Relaxed structures: amorphous Al0.5Ta0.5O1.71N0.19 on 4H-SiC

The learned potential PET-MAD made the insulator by melting and quenching. DFT then relaxed each cell, the stacks only partly.

A periodic stack with two interfaces, and hydrogen caps where the channel is cut (Al18C120H24N8O72Si120Ta18), relaxed in r2SCAN:
380
Lattice="9.2284 5.328 0 -9.2284 5.328 0 0 0 45.1391" pbc="T T T"
Si -9.2 5.326 0.027
Si -4.556 8.016 0.031
Si -3.051 5.293 0.051
C 1.565 4.437 0.521
C -3.071 1.804 0.578
C 0.028 1.77 0.644
C -7.655 4.439 0.566
C -4.601 4.44 0.623
C -1.511 4.421 0.648
C 4.651 4.452 0.643
C -6.115 7.124 0.636
C -3.053 7.083 0.626
C -0.004 7.099 0.624
C 3.059 7.096 0.64
C -1.519 9.751 0.58
Si -3.078 1.784 2.489
Si 0.005 1.776 2.523
Si 3.082 1.78 2.519
Si -7.68 4.436 2.489
Si -4.614 4.437 2.513
Si -1.534 4.434 2.525
Si 1.544 4.441 2.484
Si 4.619 4.445 2.52
Si -3.071 7.099 2.522
Si 0 7.104 2.507
Si 3.071 7.102 2.505
Si -1.535 9.761 2.5
C -1.538 0.888 3.142
C 1.538 0.888 3.142
C -6.152 3.552 3.142
C -3.076 3.552 3.142
C 0 3.552 3.142
C 3.076 3.552 3.142
C 6.152 3.552 3.142
C -4.614 6.216 3.142
C -1.538 6.216 3.142
C 1.538 6.216 3.142
C 4.614 6.216 3.142
C 0 8.88 3.142
Si -1.538 0.888 5.036
Si 1.538 0.888 5.036
Si -6.152 3.552 5.036
Si -3.076 3.552 5.036
Si 0 3.552 5.036
Si 3.076 3.552 5.036
Si 6.152 3.552 5.036
Si -4.614 6.216 5.036
Si -1.538 6.216 5.036
Si 1.538 6.216 5.036
Si 4.614 6.216 5.036
Si 0 8.88 5.036
C -3.076 1.776 5.666
C 0 1.776 5.666
C 3.076 1.776 5.666
C -7.69 4.44 5.666
C -4.614 4.44 5.666
C -1.538 4.44 5.666
C 1.538 4.44 5.666
C 4.614 4.44 5.666
C 7.69 4.44 5.666
C -3.076 7.104 5.666
C 0 7.104 5.666
C 3.076 7.104 5.666
Si -3.076 1.776 7.554
Si 0 1.776 7.554
Si 3.076 1.776 7.554
Si -7.69 4.44 7.554
Si -4.614 4.44 7.554
Si -1.538 4.44 7.554
Si 1.538 4.44 7.554
Si 4.614 4.44 7.554
Si 7.69 4.44 7.554
Si -3.076 7.104 7.554
Si 0 7.104 7.554
Si 3.076 7.104 7.554
C 0 0 8.178
C -4.614 2.664 8.178
C -1.538 2.664 8.178
C 1.538 2.664 8.178
C 4.614 2.664 8.178
C -6.152 5.328 8.178
C -3.076 5.328 8.178
C 0 5.328 8.178
C 3.076 5.328 8.178
C 6.152 5.328 8.178
C -1.538 7.992 8.178
C 1.538 7.992 8.178
Si 0 0 10.071
Si -4.614 2.664 10.071
Si -1.538 2.664 10.071
Si 1.538 2.664 10.071
Si 4.614 2.664 10.071
Si -6.152 5.328 10.071
Si -3.076 5.328 10.071
Si 0 5.328 10.071
Si 3.076 5.328 10.071
Si 6.152 5.328 10.071
Si -1.538 7.992 10.071
Si 1.538 7.992 10.071
C -3.076 1.776 10.702
C 0 1.776 10.702
C 3.076 1.776 10.702
C -7.69 4.44 10.702
C -4.614 4.44 10.702
C -1.538 4.44 10.702
C 1.538 4.44 10.702
C 4.614 4.44 10.702
C 7.69 4.44 10.702
C -3.076 7.104 10.702
C 0 7.104 10.702
C 3.076 7.104 10.702
H -3.076 1.776 11.772
H 0 1.776 11.772
H 3.076 1.776 11.772
H -7.69 4.44 11.772
H -4.614 4.44 11.772
H -1.538 4.44 11.772
H 1.538 4.44 11.772
H 4.614 4.44 11.772
H 7.69 4.44 11.772
H -3.076 7.104 11.772
H 0 7.104 11.772
H 3.076 7.104 11.772
H -3.076 1.776 15.632
H 0 1.776 15.632
H 3.076 1.776 15.632
H -7.69 4.44 15.632
H -4.614 4.44 15.632
H -1.538 4.44 15.632
H 1.538 4.44 15.632
H 4.614 4.44 15.632
H 7.69 4.44 15.632
H -3.076 7.104 15.632
H 0 7.104 15.632
H 3.076 7.104 15.632
C -3.076 1.776 16.702
C 0 1.776 16.702
C 3.076 1.776 16.702
C -7.69 4.44 16.702
C -4.614 4.44 16.702
C -1.538 4.44 16.702
C 1.538 4.44 16.702
C 4.614 4.44 16.702
C 7.69 4.44 16.702
C -3.076 7.104 16.702
C 0 7.104 16.702
C 3.076 7.104 16.702
Si 0 0 17.333
Si -4.614 2.664 17.333
Si -1.538 2.664 17.333
Si 1.538 2.664 17.333
Si 4.614 2.664 17.333
Si -6.152 5.328 17.333
Si -3.076 5.328 17.333
Si 0 5.328 17.333
Si 3.076 5.328 17.333
Si 6.152 5.328 17.333
Si -1.538 7.992 17.333
Si 1.538 7.992 17.333
C 0 0 19.227
C -4.614 2.664 19.227
C -1.538 2.664 19.227
C 1.538 2.664 19.227
C 4.614 2.664 19.227
C -6.152 5.328 19.227
C -3.076 5.328 19.227
C 0 5.328 19.227
C 3.076 5.328 19.227
C 6.152 5.328 19.227
C -1.538 7.992 19.227
C 1.538 7.992 19.227
Si -3.076 1.776 19.85
Si 0 1.776 19.85
Si 3.076 1.776 19.85
Si -7.69 4.44 19.85
Si -4.614 4.44 19.85
Si -1.538 4.44 19.85
Si 1.538 4.44 19.85
Si 4.614 4.44 19.85
Si 7.69 4.44 19.85
Si -3.076 7.104 19.85
Si 0 7.104 19.85
Si 3.076 7.104 19.85
C -3.076 1.776 21.738
C 0 1.776 21.738
C 3.076 1.776 21.738
C -7.69 4.44 21.738
C -4.614 4.44 21.738
C -1.538 4.44 21.738
C 1.538 4.44 21.738
C 4.614 4.44 21.738
C 7.69 4.44 21.738
C -3.076 7.104 21.738
C 0 7.104 21.738
C 3.076 7.104 21.738
Si -1.538 0.888 22.369
Si 1.538 0.888 22.369
Si -6.152 3.552 22.369
Si -3.076 3.552 22.369
Si 0 3.552 22.369
Si 3.076 3.552 22.369
Si 6.152 3.552 22.369
Si -4.614 6.216 22.369
Si -1.538 6.216 22.369
Si 1.538 6.216 22.369
Si 4.614 6.216 22.369
Si 0 8.88 22.369
C -1.538 0.888 24.262
C 1.538 0.888 24.262
C -6.152 3.552 24.262
C -3.076 3.552 24.262
C 0 3.552 24.262
C 3.076 3.552 24.262
C 6.152 3.552 24.262
C -4.614 6.216 24.262
C -1.538 6.216 24.262
C 1.538 6.216 24.262
C 4.614 6.216 24.262
C 0 8.88 24.262
Si -0.001 1.771 24.861
Si -4.625 4.444 24.911
Si -1.54 4.445 24.899
Si 1.533 4.45 24.886
Si 4.617 4.44 24.877
Si -6.15 7.102 24.905
Si -3.084 7.093 24.919
Si -0.004 7.101 24.916
Si 3.076 7.102 24.886
Si 6.143 7.105 24.876
Si -1.536 9.754 24.922
Si 1.536 9.768 24.912
C -0.019 1.768 26.703
C 3.062 1.793 26.8
C -4.662 4.445 26.829
C -1.556 4.44 26.798
C 4.619 4.447 26.759
C 1.522 4.468 26.788
C -3.116 7.066 26.823
C -0.016 7.091 26.814
C 3.068 7.097 26.775
C 6.122 7.115 26.756
C 1.522 9.763 26.813
C -1.548 9.727 26.857
Si -1.543 2.646 27.321
Si 1.487 2.681 27.34
Si 3.083 5.325 27.34
Si -0.011 0.016 27.421
Si 4.605 2.679 27.445
Si 6.158 5.348 27.36
Si 1.522 7.98 27.437
Si 4.583 7.999 27.41
Si -3.119 5.279 27.464
Si -0.028 5.321 27.458
Si -6.203 5.36 27.469
Si -1.574 7.902 27.511
O -1.593 2.501 28.933
N 1.378 2.757 29.032
O 6.101 5.419 29.041
O 1.644 7.881 29.044
N 0.037 0.277 29.12
O 4.64 2.923 29.061
O -3.107 5.096 29.126
O -0.079 5.25 29.143
O 3.211 5.325 29.071
O -6.347 5.529 29.129
O -1.629 7.568 29.101
O 4.451 8.015 29.078
Al 4.769 4.486 29.78
Al 2.917 7.192 30.005
Ta 1.421 1.09 30.138
Al -1.444 6.11 30.124
Ta -1.666 1.214 30.347
Ta 1.514 4.199 30.436
Ta -3.913 3.887 30.715
O 2.036 6.029 31.091
N -2.961 2.413 31.199
O 7.567 4.694 31.193
O -0.126 1.685 31.256
O 2.356 2.839 31.305
O 3.531 8.271 31.299
O 4.655 5.018 31.415
O -2.316 5.074 31.403
O -0.508 7.097 31.445
O -7.933 4.688 31.638
O 0.202 4.501 31.769
Ta -0.359 8.925 31.903
O -4.939 4.969 32.334
Al -6.495 3.99 32.51
Al 1 6.039 32.683
Al -1.321 4.396 32.804
O 1.39 7.892 33.072
Ta 4.285 5.546 33.179
O -1.179 2.724 33.508
O 2.502 5.481 33.576
Al -3.992 5.731 33.69
O -3.16 7.196 33.699
O 5.032 7.18 33.782
N -0.953 8.986 33.75
O -2.865 4.412 33.922
O -0.334 5.472 33.954
O 5.199 4.388 34.224
O -6.925 4.49 34.309
Al -2.673 8.622 34.465
Ta -2.612 2.612 34.663
Ta 0.705 8.698 34.772
O -4.896 5.729 35.239
O 7.176 6.141 35.389
Al -0.396 4.842 35.621
Ta -6.492 5.453 36.038
O -1.453 3.52 36.105
N 1.015 7.481 36.098
O 0.549 10.289 36.099
O 1.28 4.641 36.198
O -2.222 8.91 36.225
O -3.761 2.854 36.393
O 2.279 1.829 36.512
Ta 8.008 5.34 36.808
O -0.814 5.931 37.067
Ta 1.432 6.075 37.338
O -6.087 4.27 37.501
Al 4.144 8.072 37.534
O 4.464 3.447 37.58
Al -2.386 2.95 37.666
O 3.164 6.652 37.652
O -1.285 1.536 37.83
Al -3.114 8.588 37.772
Al 2.939 2.788 37.875
O 7.212 4.486 38.513
O -2.699 7.164 38.712
O -3.89 2.589 38.824
O 1.974 4.015 38.764
O -1.896 4.227 38.812
Ta -1.341 5.936 38.898
O -6.237 6.665 38.936
O 0.591 6.085 39.177
O 0.6 9.968 39.223
Ta -6.931 5.184 39.743
Al -1.023 9.934 39.992
O -5.813 3.843 40.399
Al -4.383 2.773 40.485
Ta 1.53 4.474 40.554
O -1.014 0.742 40.985
O -1.202 8.486 40.978
O 0.034 3.508 41.222
O -1.321 6.003 41.236
O -4.265 6.756 41.242
O -3.032 3.559 41.266
O 5.614 4.146 41.251
O -7.455 6.201 41.298
O 2.856 3.484 41.358
O 4.251 6.666 41.355
O 1.574 6.122 41.499
Ta -2.853 7.928 41.886
Ta -0.012 1.567 42.299
Ta -1.769 4.322 42.31
Al 4.889 5.325 42.36
Ta -5.769 7.132 42.382
Al 0.08 6.884 42.453
Al 2.94 7.103 42.635
N -1.253 2.697 43.383
O -1.552 7.771 43.435
N 1.406 7.805 43.359
N -4.447 8.045 43.431
O 0.003 0.155 43.516
O 1.643 2.416 43.457
O -2.932 5.169 43.534
O -0.204 5.375 43.478
O 6.176 5.373 43.509
O 3.388 5.453 43.458
O -5.95 5.595 43.497
O 4.267 8.018 43.511
Si 1.519 7.971 45.042
Si 1.572 2.63 45.124
Si -1.495 2.653 45.126
Si -0.007 5.332 45.131
Si 3.145 5.345 45.123
Si -6.102 5.353 45.13
Si 6.178 5.354 45.122
Si -1.529 7.956 45.125
Si 4.56 8.002 45.093

A periodic stack with two interfaces, and hydrogen caps where the channel is cut (Al18C120H24N8O72Si120Ta18), relaxed in r2SCAN:
380
Lattice="9.2284 5.328 0 -9.2284 5.328 0 0 0 45.4152" pbc="T T T"
Si 0.026 5.302 0.046
Si -1.516 8.009 0.049
Si -6.115 5.341 0.073
Si 6.133 5.287 0.076
Si -4.615 7.982 0.069
C 3.124 7.124 0.544
C 1.519 9.773 0.525
C -0.006 1.756 0.644
C -1.531 4.439 0.624
C 1.558 4.402 0.615
C -4.567 4.466 0.634
C -3.058 7.113 0.616
C 0.013 7.103 0.635
C 6.166 7.094 0.576
C 4.588 4.431 0.66
C -6.144 7.107 0.67
C -1.551 9.753 0.671
Si -3.074 1.775 2.497
Si -0.002 1.769 2.513
Si 3.075 1.781 2.538
Si -4.599 4.442 2.516
Si -1.539 4.438 2.513
Si 1.544 4.428 2.51
Si 4.603 4.439 2.537
Si -3.073 7.101 2.521
Si 0.002 7.105 2.521
Si 3.09 7.108 2.483
Si -1.536 9.767 2.536
Si 1.528 9.769 2.481
C -1.538 0.888 3.142
C 1.538 0.888 3.142
C -6.152 3.552 3.142
C -3.076 3.552 3.142
C 0 3.552 3.142
C 3.076 3.552 3.142
C 6.152 3.552 3.142
C -4.614 6.216 3.142
C -1.538 6.216 3.142
C 1.538 6.216 3.142
C 4.614 6.216 3.142
C 0 8.88 3.142
Si -1.538 0.888 5.036
Si 1.538 0.888 5.036
Si -6.152 3.552 5.036
Si -3.076 3.552 5.036
Si 0 3.552 5.036
Si 3.076 3.552 5.036
Si 6.152 3.552 5.036
Si -4.614 6.216 5.036
Si -1.538 6.216 5.036
Si 1.538 6.216 5.036
Si 4.614 6.216 5.036
Si 0 8.88 5.036
C -3.076 1.776 5.666
C 0 1.776 5.666
C 3.076 1.776 5.666
C -7.69 4.44 5.666
C -4.614 4.44 5.666
C -1.538 4.44 5.666
C 1.538 4.44 5.666
C 4.614 4.44 5.666
C 7.69 4.44 5.666
C -3.076 7.104 5.666
C 0 7.104 5.666
C 3.076 7.104 5.666
Si -3.076 1.776 7.554
Si 0 1.776 7.554
Si 3.076 1.776 7.554
Si -7.69 4.44 7.554
Si -4.614 4.44 7.554
Si -1.538 4.44 7.554
Si 1.538 4.44 7.554
Si 4.614 4.44 7.554
Si 7.69 4.44 7.554
Si -3.076 7.104 7.554
Si 0 7.104 7.554
Si 3.076 7.104 7.554
C 0 0 8.178
C -4.614 2.664 8.178
C -1.538 2.664 8.178
C 1.538 2.664 8.178
C 4.614 2.664 8.178
C -6.152 5.328 8.178
C -3.076 5.328 8.178
C 0 5.328 8.178
C 3.076 5.328 8.178
C 6.152 5.328 8.178
C -1.538 7.992 8.178
C 1.538 7.992 8.178
Si 0 0 10.071
Si -4.614 2.664 10.071
Si -1.538 2.664 10.071
Si 1.538 2.664 10.071
Si 4.614 2.664 10.071
Si -6.152 5.328 10.071
Si -3.076 5.328 10.071
Si 0 5.328 10.071
Si 3.076 5.328 10.071
Si 6.152 5.328 10.071
Si -1.538 7.992 10.071
Si 1.538 7.992 10.071
C -3.076 1.776 10.702
C 0 1.776 10.702
C 3.076 1.776 10.702
C -7.69 4.44 10.702
C -4.614 4.44 10.702
C -1.538 4.44 10.702
C 1.538 4.44 10.702
C 4.614 4.44 10.702
C 7.69 4.44 10.702
C -3.076 7.104 10.702
C 0 7.104 10.702
C 3.076 7.104 10.702
H -3.076 1.776 11.772
H 0 1.776 11.772
H 3.076 1.776 11.772
H -7.69 4.44 11.772
H -4.614 4.44 11.772
H -1.538 4.44 11.772
H 1.538 4.44 11.772
H 4.614 4.44 11.772
H 7.69 4.44 11.772
H -3.076 7.104 11.772
H 0 7.104 11.772
H 3.076 7.104 11.772
H -3.076 1.776 15.632
H 0 1.776 15.632
H 3.076 1.776 15.632
H -7.69 4.44 15.632
H -4.614 4.44 15.632
H -1.538 4.44 15.632
H 1.538 4.44 15.632
H 4.614 4.44 15.632
H 7.69 4.44 15.632
H -3.076 7.104 15.632
H 0 7.104 15.632
H 3.076 7.104 15.632
C -3.076 1.776 16.702
C 0 1.776 16.702
C 3.076 1.776 16.702
C -7.69 4.44 16.702
C -4.614 4.44 16.702
C -1.538 4.44 16.702
C 1.538 4.44 16.702
C 4.614 4.44 16.702
C 7.69 4.44 16.702
C -3.076 7.104 16.702
C 0 7.104 16.702
C 3.076 7.104 16.702
Si 0 0 17.333
Si -4.614 2.664 17.333
Si -1.538 2.664 17.333
Si 1.538 2.664 17.333
Si 4.614 2.664 17.333
Si -6.152 5.328 17.333
Si -3.076 5.328 17.333
Si 0 5.328 17.333
Si 3.076 5.328 17.333
Si 6.152 5.328 17.333
Si -1.538 7.992 17.333
Si 1.538 7.992 17.333
C 0 0 19.227
C -4.614 2.664 19.227
C -1.538 2.664 19.227
C 1.538 2.664 19.227
C 4.614 2.664 19.227
C -6.152 5.328 19.227
C -3.076 5.328 19.227
C 0 5.328 19.227
C 3.076 5.328 19.227
C 6.152 5.328 19.227
C -1.538 7.992 19.227
C 1.538 7.992 19.227
Si -3.076 1.776 19.85
Si 0 1.776 19.85
Si 3.076 1.776 19.85
Si -7.69 4.44 19.85
Si -4.614 4.44 19.85
Si -1.538 4.44 19.85
Si 1.538 4.44 19.85
Si 4.614 4.44 19.85
Si 7.69 4.44 19.85
Si -3.076 7.104 19.85
Si 0 7.104 19.85
Si 3.076 7.104 19.85
C -3.076 1.776 21.738
C 0 1.776 21.738
C 3.076 1.776 21.738
C -7.69 4.44 21.738
C -4.614 4.44 21.738
C -1.538 4.44 21.738
C 1.538 4.44 21.738
C 4.614 4.44 21.738
C 7.69 4.44 21.738
C -3.076 7.104 21.738
C 0 7.104 21.738
C 3.076 7.104 21.738
Si -1.538 0.888 22.369
Si 1.538 0.888 22.369
Si -6.152 3.552 22.369
Si -3.076 3.552 22.369
Si 0 3.552 22.369
Si 3.076 3.552 22.369
Si 6.152 3.552 22.369
Si -4.614 6.216 22.369
Si -1.538 6.216 22.369
Si 1.538 6.216 22.369
Si 4.614 6.216 22.369
Si 0 8.88 22.369
C -1.538 0.888 24.262
C 1.538 0.888 24.262
C -6.152 3.552 24.262
C -3.076 3.552 24.262
C 0 3.552 24.262
C 3.076 3.552 24.262
C 6.152 3.552 24.262
C -4.614 6.216 24.262
C -1.538 6.216 24.262
C 1.538 6.216 24.262
C 4.614 6.216 24.262
C 0 8.88 24.262
Si -0.002 1.767 24.922
Si 3.076 1.778 24.904
Si -4.621 4.442 24.89
Si -1.541 4.447 24.882
Si 1.536 4.44 24.911
Si 4.621 4.442 24.894
Si -3.078 7.106 24.875
Si -0.005 7.098 24.884
Si 3.073 7.1 24.868
Si 6.147 7.104 24.896
Si -1.534 9.768 24.919
Si 1.53 9.766 24.907
C -3.088 7.112 26.74
C 3.055 7.09 26.732
C -3.098 1.793 26.788
C -0.018 1.765 26.845
C 3.07 1.787 26.789
C -4.647 4.449 26.779
C 1.526 4.442 26.823
C -1.561 4.464 26.758
C 4.633 4.452 26.773
C -0.023 7.082 26.759
C 1.517 9.749 26.801
C -1.531 9.761 26.835
Si -1.56 2.711 27.364
Si 4.619 2.678 27.381
Si -6.186 5.34 27.425
Si -0.033 5.318 27.433
Si 3.094 5.322 27.37
Si -3.121 5.351 27.367
Si 1.517 7.944 27.359
Si -1.549 7.962 27.383
Si 4.547 8.003 27.353
Si 1.536 2.659 27.454
Si 6.174 5.342 27.472
Si 0.006 10.63 27.516
O -1.751 2.897 29.007
O -6.306 5.356 29.026
O 3.262 5.357 29.013
O -3.216 5.491 29.005
O 1.491 7.694 28.984
O -1.514 7.83 29.043
O 4.453 7.921 29.012
O -4.454 8.079 29.015
O 1.51 2.629 29.054
O -0.195 5.33 29.087
N 6.266 5.489 29.201
O 0.072 10.508 29.207
Al -3.217 1.996 29.731
Al -0.096 6.964 30.103
Al -7.535 5.041 30.193
Ta -3.18 6.934 30.328
Al 2.867 7.392 30.289
Al -1.341 4.183 30.391
Al 7.609 4.571 30.435
Ta 4.483 4.658 30.392
Al 1.629 2.776 30.746
O 6.087 3.545 30.979
N -1.587 6.021 31.133
O -0.343 8.742 31.081
O 2.384 9.006 31.122
O -2.781 3.058 31.159
O 3.094 3.663 31.181
N 4.421 6.442 31.18
O 1.382 6.725 31.221
O 0.071 3.443 31.332
O 1.612 1.055 31.49
O -4.403 6.615 31.632
O 7.247 5.785 31.75
Al 1.02 8.252 32.118
Al 5.811 7.106 32.215
Al -1.502 6.042 33.027
Al -0.141 3.302 33.109
Al -4.366 7.142 33.346
O -0.065 7.189 33.411
O -0.228 1.547 33.522
Al 7.512 5.874 33.503
Ta -7.637 5.987 33.493
N 1.143 9.48 33.628
O -1.148 4.504 33.671
O 1.526 3.413 33.775
O -5.853 6.293 33.83
O -2.758 6.891 33.836
O 6.147 6.857 33.861
O 4.431 3.478 33.97
O -1.584 9.687 34.381
Ta -0.263 8.496 34.734
Ta 2.922 4.112 34.754
O 1.3 1.002 35.516
O 2.876 5.85 35.621
O -0.851 7.276 36.231
O 0.929 8.955 36.371
O 2.822 3.551 36.523
O 8.212 5.367 36.888
Ta -8.175 5.442 37.05
O 5.048 5.092 37.167
Ta 3.134 5.325 37.48
O -6.325 5.372 37.629
Ta -0.031 7.572 37.869
Ta 6.747 5.06 37.953
N 1.558 6.606 38.124
O 0.694 1.205 38.726
O -3.953 3.896 38.82
O 3.973 6.763 38.802
O -2.32 8.752 38.806
O 0.299 9.251 38.812
O 2.733 4.067 38.975
O 6.743 6.519 39.061
O -4.101 6.757 39.131
O -0.001 3.774 39.163
Ta -5.173 5.259 39.166
O -1.112 6.491 39.172
Al -3.807 2.248 39.412
Al 2.53 7.485 39.522
O -6.689 3.909 39.787
Al -2.629 7.313 39.88
Ta 1.555 3 39.989
O -6.639 6.483 40.12
Ta -8.319 5.195 40.212
Ta -0.714 4.936 40.512
O 8.382 4.884 40.977
O -4.021 2.534 41.122
O -2.506 5.717 41.108
O 2.314 6.819 41.112
O 0.527 1.809 41.293
O 1.052 4.45 41.295
O -1.633 3.57 41.416
N -4.857 5.16 41.426
O 3.235 2.975 41.579
O 5.603 4.994 41.556
O -2.51 8.071 41.572
O -0.305 6.517 41.759
O -7.57 4.989 41.97
Ta -3.481 3.93 42.164
Ta -6.177 6.241 42.206
Ta 7.37 4.443 42.485
Ta 4.298 4.174 42.624
Ta 1.475 6.224 42.641
Al -1.93 6.691 42.596
Al -0.073 1.827 42.973
N 3.045 5.273 43.605
N 8.693 5.414 43.639
O -4.26 3.06 43.734
O -2.822 5.5 43.7
O 1.547 7.751 43.747
O 1.474 2.299 43.779
O -1.38 2.715 43.776
O 4.594 2.689 43.807
O -1.527 8.077 43.776
O 5.971 4.989 43.868
O 0.144 5.346 43.851
O -5.899 5.501 43.898
Si -4.535 2.736 45.333
Si 9.134 5.333 45.324
Si 1.535 2.594 45.408
Si -1.508 2.667 45.397
Si 3.073 5.317 45.39
Si -3.021 5.357 45.379
Si 1.55 7.976 45.394
